Relaxed structures: Pnma TiSi(001) on Fm-3m Ir(111)

2 cells of TiSi(001) on 7 of Ir(111), with [010] along [2-31]; the film is strained by −1.1% and −4.5% in the plane and +1.2% along its normal. The learned potential PET-MAD placed the film on the substrate, for up to three pairs of terminations. DFT then relaxed up to 6 Å on each side of the interface, with the rest of the substrate held and the rest of the film rigid, and the same atoms of each slab alone.

The strained slab of Pnma TiSi(001) alone (20 Si and 20 Ti atoms), relaxed in r2SCAN+rVV10:
40
Lattice="-1.355 7.0409 0 -5.4201 -4.694 0 0 0 25.6" pbc="T T F"
Si -2.192 -1.708 7.132
Si -2.869 1.813 7.132
Ti -0.889 0.368 7.246
Ti -1.567 3.888 7.246
Si -5.134 -2.275 8.127
Si -5.811 1.245 8.127
Ti -3.71 -0.174 8.423
Ti -4.388 3.346 8.423
Si -5.351 -4.144 9.684
Si -6.029 -0.624 9.684
Ti -2.01 1.973 9.658
Ti -2.687 5.494 9.658
Si -2.986 -0.039 10.841
Si -3.664 3.481 10.841
Ti -4.385 -2.135 10.864
Ti -5.062 1.385 10.864
Ti -0.686 0.406 12.159
Ti -1.364 3.926 12.159
Si -2.083 -1.69 12.258
Si -2.761 1.83 12.258
Si -5.133 -2.277 13.345
Si -5.81 1.244 13.345
Ti -3.753 -0.183 13.418
Ti -4.43 3.337 13.418
Ti -1.994 1.978 14.704
Ti -2.672 5.499 14.704
Si -5.355 -4.144 14.753
Si -6.032 -0.624 14.753
Ti -4.363 -2.13 15.911
Si -2.97 -0.034 15.868
Ti -5.04 1.39 15.911
Si -3.648 3.486 15.868
Ti -0.682 0.405 17.173
Ti -1.36 3.925 17.173
Si -2.059 -1.684 17.429
Si -2.736 1.836 17.429
Ti -3.921 -0.218 18.301
Ti -4.599 3.303 18.301
Si -5.223 -2.294 18.4
Si -5.901 1.226 18.4
